Relaxed structures: P-3m1 Mg3Sb2(0001) on P-3m1 La2O3(0001)

3 cells of Mg3Sb2(0001) on 4 of La2O3(0001), with [01-10] along [11-20]; the film is strained by −0.6% and −0.6% in the plane and +0.4% along its normal. The learned potential PET-MAD placed the film on the substrate, for up to three pairs of terminations. DFT then relaxed up to 6 Å on each side of the interface, with the rest of the substrate held and the rest of the film rigid, and the same atoms of each slab alone.

The interface (24 La, 36 Mg, 36 O and 24 Sb atoms), relaxed in r2SCAN+rVV10:
120
Lattice="7.8482 0 0 -3.9241 6.7967 0 0 0 60.48" pbc="T T F"
O -0.001 2.262 7.485
O 3.923 2.262 7.485
O -1.963 5.66 7.485
O 1.961 5.66 7.485
La 1.959 1.127 8.113
La 5.883 1.127 8.113
La -0.003 4.525 8.113
La 3.921 4.525 8.113
O 0.003 0.007 9.648
O 3.927 0.007 9.648
O -1.959 3.405 9.648
O 1.965 3.405 9.648
La -0.003 2.263 11.142
La 3.921 2.263 11.142
La -1.965 5.662 11.142
La 1.959 5.662 11.142
O 1.964 1.134 11.815
O 5.888 1.134 11.815
O 0.002 4.532 11.815
O 3.926 4.532 11.815
O 0 2.266 13.581
O 3.924 2.266 13.581
O -1.962 5.664 13.581
O 1.962 5.664 13.581
La 1.962 1.133 14.239
La 5.886 1.133 14.239
La 0 4.531 14.239
La 3.924 4.531 14.239
O 0 0 15.73
O 3.924 0 15.73
O -1.962 3.398 15.73
O 1.962 3.398 15.73
La 0 2.266 17.22
La 3.924 2.266 17.22
La -1.962 5.664 17.22
La 1.962 5.664 17.22
O 1.962 1.133 17.878
O 5.886 1.133 17.878
O 0 4.531 17.878
O 3.924 4.531 17.878
O -1.962 5.665 19.55
O 3.945 2.269 19.746
O 1.95 5.684 19.748
O -0.009 2.247 19.76
La 1.984 1.069 20.335
La -0.062 4.55 20.332
La 3.966 4.579 20.335
La 5.882 1.134 20.389
O -2.142 3.768 21.882
O -0.222 6.467 21.861
O -3.524 6.766 21.874
O 1.978 3.418 22.06
O 5.888 1.144 22.825
La 0.134 2.104 23.346
La 4.017 2.483 23.378
La 1.763 5.648 23.352
La -1.955 5.668 23.431
O 2.196 1.176 24.212
O -0.056 4.318 24.213
O 3.772 4.747 24.246
Mg 2.855 1.089 26.106
Mg -0.406 3.775 26.11
Sb 5.866 1.205 26.196
Mg 3.497 5.351 26.151
Sb 2.004 3.37 27.428
Sb -1.924 5.636 27.426
Mg 4.713 3.18 28.694
Mg 0.68 5.45 29.049
Mg 0.897 1.074 29.053
Sb 3.426 1.03 30.566
Sb -0.58 3.259 30.569
Sb 3.366 5.587 30.561
Mg 5.995 1.03 31.585
Mg 2.07 3.295 31.585
Mg -1.854 5.561 31.585
Mg 3.376 1.026 33.496
Mg -0.548 3.292 33.496
Mg 3.376 5.558 33.496
Sb 5.993 1.029 34.514
Sb 2.068 3.294 34.514
Sb -1.856 5.56 34.514
Mg 0.763 1.029 36.16
Mg 4.687 3.294 36.16
Mg 0.762 5.56 36.16
Sb 3.378 1.029 37.802
Sb -0.546 3.295 37.802
Sb 3.378 5.56 37.802
Mg 5.995 1.03 38.82
Mg 2.07 3.295 38.82
Mg -1.854 5.561 38.82
Mg 3.376 1.026 40.732
Mg -0.548 3.292 40.732
Mg 3.376 5.558 40.732
Sb 5.993 1.029 41.749
Sb 2.068 3.294 41.749
Sb -1.856 5.56 41.749
Mg 0.763 1.029 43.395
Mg 4.687 3.294 43.395
Mg 0.762 5.56 43.395
Sb 3.378 1.029 45.037
Sb -0.546 3.295 45.037
Sb 3.378 5.56 45.037
Mg 5.995 1.03 46.055
Mg 2.07 3.295 46.055
Mg -1.854 5.561 46.055
Mg 3.376 1.026 47.967
Mg -0.548 3.292 47.967
Mg 3.376 5.558 47.967
Sb 5.993 1.028 48.986
Sb 2.069 3.293 48.986
Sb -1.855 5.559 48.986
Mg 0.769 1.028 50.577
Mg 4.693 3.294 50.577
Mg 0.769 5.559 50.577
Sb 3.377 1.032 52.305
Sb -0.547 3.298 52.305
Sb 3.377 5.563 52.305
Mg 5.992 1.033 53.051
Mg 2.068 3.299 53.051
Mg -1.856 5.564 53.051

The strained slab of P-3m1 Mg3Sb2(0001) alone (36 Mg and 24 Sb atoms), relaxed in r2SCAN+rVV10:
60
Lattice="7.8482 0 0 -3.9241 6.7967 0 0 0 40.32" pbc="T T F"
Mg 3.37 1.061 6.861
Mg -0.554 3.327 6.861
Mg 3.37 5.592 6.861
Sb 5.986 1.061 7.582
Sb 2.062 3.327 7.582
Sb -1.862 5.592 7.582
Mg 0.758 1.059 9.324
Mg 4.683 3.324 9.324
Mg 0.758 5.59 9.324
Sb 3.375 1.059 10.957
Sb -0.549 3.325 10.957
Sb 3.375 5.59 10.957
Mg 5.992 1.06 11.969
Mg 2.068 3.325 11.969
Mg -1.856 5.591 11.969
Mg 3.373 1.056 13.88
Mg -0.551 3.322 13.88
Mg 3.373 5.588 13.88
Sb 5.99 1.059 14.898
Sb 2.066 3.324 14.898
Sb -1.858 5.59 14.898
Mg 0.76 1.059 16.544
Mg 4.684 3.324 16.544
Mg 0.76 5.59 16.544
Sb 3.376 1.059 18.186
Sb -0.548 3.325 18.186
Sb 3.376 5.59 18.186
Mg 5.992 1.06 19.204
Mg 2.068 3.325 19.204
Mg -1.856 5.591 19.204
Mg 3.373 1.056 21.116
Mg -0.551 3.322 21.116
Mg 3.373 5.588 21.116
Sb 5.99 1.059 22.133
Sb 2.066 3.324 22.133
Sb -1.858 5.59 22.133
Mg 0.76 1.059 23.779
Mg 4.684 3.324 23.779
Mg 0.76 5.59 23.779
Sb 3.376 1.059 25.421
Sb -0.548 3.325 25.421
Sb 3.376 5.59 25.421
Mg 5.992 1.06 26.439
Mg 2.068 3.325 26.439
Mg -1.856 5.591 26.439
Mg 3.373 1.056 28.351
Mg -0.551 3.322 28.351
Mg 3.373 5.588 28.351
Sb 5.99 1.058 29.37
Sb 2.066 3.323 29.37
Sb -1.858 5.589 29.37
Mg 0.766 1.058 30.961
Mg 4.69 3.324 30.961
Mg 0.766 5.589 30.961
Sb 3.374 1.062 32.689
Sb -0.55 3.328 32.689
Sb 3.374 5.593 32.689
Mg 5.99 1.063 33.435
Mg 2.066 3.329 33.435
Mg -1.859 5.595 33.435
